Relaxed surfaces of MnAl12 (Im-3)

Miller indices refer to the conventional cell with roughly a = 7.4 Å. A slab's termination, or an adsorbate's site, needn't be the most stable one. Unless it was free, the lattice is the bulk crystal's, which may come from another functional.

A (310) slab (96 Al and 8 Mn atoms), relaxed in r2SCAN:
104
Lattice="7.4568 0 0 0 23.5804 0 0 0 22.5621" pbc="T T F"
Al 3.728 4.943 7.231
Al 0 16.733 7.231
Al 1.45 1.022 7.347
Al 6.006 1.022 7.347
Al 2.278 12.812 7.347
Al 5.179 12.812 7.347
Al 0 8.716 7.464
Al 3.728 20.506 7.464
Al 1.345 6.295 7.645
Al 6.111 6.295 7.645
Al 2.383 18.085 7.645
Al 5.074 18.085 7.645
Mn 3.728 2.36 7.817
Mn 0 14.15 7.817
Al 2.322 10.082 7.892
Al 5.135 10.082 7.892
Al 1.406 21.872 7.892
Al 6.05 21.872 7.892
Al 3.728 7.659 8.029
Al 0 19.449 8.029
Al 1.436 3.641 8.119
Al 6.021 3.641 8.119
Al 2.293 15.431 8.119
Al 5.164 15.431 8.119
Al 0 11.58 8.233
Al 3.728 23.37 8.233
Al 0 0.189 9.481
Al 3.728 11.98 9.481
Al 1.46 8.086 9.674
Al 5.997 8.086 9.674
Al 2.268 19.877 9.674
Al 5.188 19.877 9.674
Al 3.728 4.065 9.843
Al 0 15.856 9.843
Al 2.323 1.628 9.944
Al 5.134 1.628 9.944
Al 1.406 13.418 9.944
Al 6.051 13.418 9.944
Mn 3.728 9.403 10.086
Mn 0 21.194 10.086
Al 1.395 5.418 10.316
Al 6.062 5.418 10.316
Al 2.333 17.208 10.316
Al 5.123 17.208 10.316
Al 0 2.996 10.434
Al 3.728 14.787 10.434
Al 1.454 10.731 10.493
Al 6.003 10.731 10.493
Al 2.274 22.521 10.493
Al 5.182 22.521 10.493
Al 3.728 6.831 10.695
Al 0 18.622 10.695
Al 0 7.317 11.867
Al 3.728 19.107 11.867
Al 2.274 3.418 12.069
Al 5.182 3.418 12.069
Al 3.728 11.152 12.128
Al 1.454 15.208 12.069
Al 6.003 15.208 12.069
Al 0 22.942 12.128
Al 2.333 8.73 12.246
Al 5.123 8.73 12.246
Al 1.395 20.521 12.246
Al 6.062 20.521 12.246
Mn 0 4.745 12.476
Mn 3.728 16.535 12.476
Al 2.323 0.73 12.618
Al 5.134 0.73 12.618
Al 1.406 12.52 12.618
Al 6.051 12.52 12.618
Al 0 10.083 12.719
Al 3.728 21.873 12.719
Al 2.268 6.062 12.888
Al 5.188 6.062 12.888
Al 1.46 17.852 12.888
Al 5.997 17.852 12.888
Al 0 2.169 13.082
Al 3.728 13.959 13.082
Al 3.728 2.568 14.329
Al 0 14.358 14.329
Al 2.293 10.508 14.443
Al 5.164 10.508 14.443
Al 1.436 22.298 14.443
Al 6.021 22.298 14.443
Al 0 6.489 14.533
Al 3.728 18.279 14.533
Mn 3.728 -0.002 14.745
Al 1.406 4.066 14.67
Al 6.05 4.066 14.67
Mn 0 11.788 14.745
Al 2.322 15.856 14.67
Al 5.135 15.856 14.67
Al 2.383 7.853 14.917
Al 5.074 7.853 14.917
Al 1.345 19.643 14.917
Al 6.111 19.643 14.917
Al 3.728 5.432 15.098
Al 0 17.222 15.098
Al 1.45 1.336 15.215
Al 6.006 1.336 15.215
Al 2.278 13.126 15.215
Al 5.179 13.126 15.215
Al 0 9.205 15.331
Al 3.728 20.996 15.331

A (310) slab with F added as an adsorbate (96 Al, 1 F and 8 Mn atoms, net moment 0.3 μB), relaxed in r2SCAN with the first 52 atoms held:
105
Lattice="7.4568 0 0 0 23.5804 0 0 0 22.5621" pbc="T T F"
Al 3.728 4.943 5.981
Al 0 16.733 5.981
Al 1.45 1.022 6.097
Al 6.006 1.022 6.097
Al 2.278 12.812 6.097
Al 5.179 12.812 6.097
Al 0 8.716 6.214
Al 3.728 20.506 6.214
Al 1.345 6.295 6.395
Al 6.111 6.295 6.395
Al 2.383 18.085 6.395
Al 5.074 18.085 6.395
Mn 3.728 2.36 6.567
Al 2.322 10.082 6.642
Al 5.135 10.082 6.642
Mn 0 14.15 6.567
Al 1.406 21.872 6.642
Al 6.05 21.872 6.642
Al 3.728 7.659 6.779
Al 0 19.449 6.779
Al 1.436 3.641 6.869
Al 6.021 3.641 6.869
Al 2.293 15.431 6.869
Al 5.164 15.431 6.869
Al 0 11.58 6.983
Al 3.728 23.37 6.983
Al 0 0.189 8.231
Al 3.728 11.98 8.231
Al 1.46 8.086 8.424
Al 5.997 8.086 8.424
Al 2.268 19.877 8.424
Al 5.188 19.877 8.424
Al 3.728 4.065 8.593
Al 0 15.856 8.593
Al 2.323 1.628 8.694
Al 5.134 1.628 8.694
Al 1.406 13.418 8.694
Al 6.051 13.418 8.694
Mn 3.728 9.403 8.836
Mn 0 21.194 8.836
Al 1.395 5.418 9.066
Al 6.062 5.418 9.066
Al 2.333 17.208 9.066
Al 5.123 17.208 9.066
Al 0 2.996 9.184
Al 1.454 10.731 9.243
Al 6.003 10.731 9.243
Al 3.728 14.787 9.184
Al 2.274 22.521 9.243
Al 5.182 22.521 9.243
Al 3.728 6.831 9.445
Al 0 18.622 9.445
Al 0 7.313 10.619
Al 3.728 19.108 10.619
Al 2.266 3.41 10.822
Al 5.191 3.41 10.822
Al 1.455 15.207 10.815
Al 6.002 15.207 10.815
Al 3.728 11.152 10.871
Al 0 22.951 10.864
Al 2.332 8.728 10.986
Al 5.125 8.728 10.986
Al 1.396 20.522 10.986
Al 6.061 20.522 10.986
Mn 0 4.743 11.204
Mn 3.728 16.53 11.216
Al 2.322 0.732 11.369
Al 5.135 0.732 11.369
Al 1.405 12.516 11.365
Al 6.052 12.516 11.365
Al 0 10.081 11.46
Al 3.728 21.885 11.465
Al 2.266 6.056 11.627
Al 5.19 6.056 11.627
Al 1.463 17.849 11.635
Al 5.993 17.849 11.635
Al 3.728 13.952 11.824
Al 0 2.165 11.881
Al 3.728 2.558 13.119
Al 0 14.352 13.08
Al 2.291 10.503 13.182
Al 5.166 10.503 13.182
Al 1.45 22.296 13.163
Al 6.007 22.296 13.162
Al 0 6.477 13.282
Al 3.729 18.281 13.274
Al 1.399 4.06 13.4
Al 6.057 4.06 13.401
Al 2.324 15.853 13.41
Al 5.133 15.853 13.41
Mn 3.729 0.008 13.48
Mn 0 11.78 13.485
Al 2.382 7.844 13.653
Al 5.075 7.844 13.654
Al 1.348 19.639 13.655
Al 6.109 19.639 13.655
Al 3.728 5.431 13.832
Al 0 17.221 13.844
Al 1.456 1.32 14.018
Al 6 1.32 14.017
Al 2.277 13.118 13.956
Al 5.18 13.118 13.956
Al 0 9.194 14.063
Al 3.729 21.005 14.074
F 0.001 1.211 15.196

A (310) slab with F added as an adsorbate (96 Al, 1 F and 8 Mn atoms, net moment 0.1 μB), relaxed in r2SCAN with the first 52 atoms held:
105
Lattice="7.4568 0 0 0 23.5804 0 0 0 22.5621" pbc="T T F"
Al 3.728 4.943 5.981
Al 0 16.733 5.981
Al 1.45 1.022 6.097
Al 6.006 1.022 6.097
Al 2.278 12.812 6.097
Al 5.179 12.812 6.097
Al 0 8.716 6.214
Al 3.728 20.506 6.214
Al 1.345 6.295 6.395
Al 6.111 6.295 6.395
Al 2.383 18.085 6.395
Al 5.074 18.085 6.395
Mn 3.728 2.36 6.567
Al 2.322 10.082 6.642
Al 5.135 10.082 6.642
Mn 0 14.15 6.567
Al 1.406 21.872 6.642
Al 6.05 21.872 6.642
Al 3.728 7.659 6.779
Al 0 19.449 6.779
Al 1.436 3.641 6.869
Al 6.021 3.641 6.869
Al 2.293 15.431 6.869
Al 5.164 15.431 6.869
Al 0 11.58 6.983
Al 3.728 23.37 6.983
Al 0 0.189 8.231
Al 3.728 11.98 8.231
Al 1.46 8.086 8.424
Al 5.997 8.086 8.424
Al 2.268 19.877 8.424
Al 5.188 19.877 8.424
Al 3.728 4.065 8.593
Al 0 15.856 8.593
Al 2.323 1.628 8.694
Al 5.134 1.628 8.694
Al 1.406 13.418 8.694
Al 6.051 13.418 8.694
Mn 3.728 9.403 8.836
Mn 0 21.194 8.836
Al 1.395 5.418 9.066
Al 6.062 5.418 9.066
Al 2.333 17.208 9.066
Al 5.123 17.208 9.066
Al 0 2.996 9.184
Al 1.454 10.731 9.243
Al 6.003 10.731 9.243
Al 3.728 14.787 9.184
Al 2.274 22.521 9.243
Al 5.182 22.521 9.243
Al 3.728 6.831 9.445
Al 0 18.622 9.445
Al 0 7.31 10.609
Al 3.728 19.102 10.619
Al 2.273 3.41 10.814
Al 5.184 3.41 10.814
Al 1.454 15.202 10.815
Al 6.003 15.202 10.815
Al 3.728 11.15 10.884
Al 0 22.94 10.873
Al 2.333 8.732 10.983
Al 5.123 8.732 10.983
Al 1.397 20.517 10.989
Al 6.06 20.517 10.989
Mn 0 4.738 11.215
Mn 3.728 16.529 11.219
Al 2.323 0.723 11.366
Al 5.134 0.723 11.366
Al 1.405 12.504 11.359
Al 6.052 12.504 11.359
Al 0 10.064 11.485
Al 3.728 21.869 11.461
Al 2.272 6.043 11.623
Al 5.185 6.043 11.623
Al 1.46 17.844 11.637
Al 5.997 17.844 11.637
Al 0 2.161 11.825
Al 3.728 13.945 11.818
Al 3.728 2.563 13.077
Al 0 14.337 13.077
Al 2.248 10.473 13.187
Al 5.209 10.473 13.187
Al 1.438 22.293 13.185
Al 6.019 22.293 13.185
Al 0 6.511 13.262
Al 3.728 18.273 13.277
Al 1.404 4.068 13.408
Al 6.053 4.068 13.408
Al 2.323 15.84 13.412
Al 5.134 15.84 13.412
Mn 0 11.776 13.452
Mn 3.728 23.57 13.486
Al 2.382 7.835 13.631
Al 5.075 7.835 13.631
Al 1.346 19.631 13.663
Al 6.11 19.631 13.663
Al 3.728 5.427 13.838
Al 0 17.21 13.844
Al 2.277 13.097 13.941
Al 5.179 13.097 13.941
Al 1.451 1.331 13.955
Al 6.006 1.331 13.955
Al 3.728 20.987 14.069
Al 0 9.237 14.388
F 0 9.052 16.044
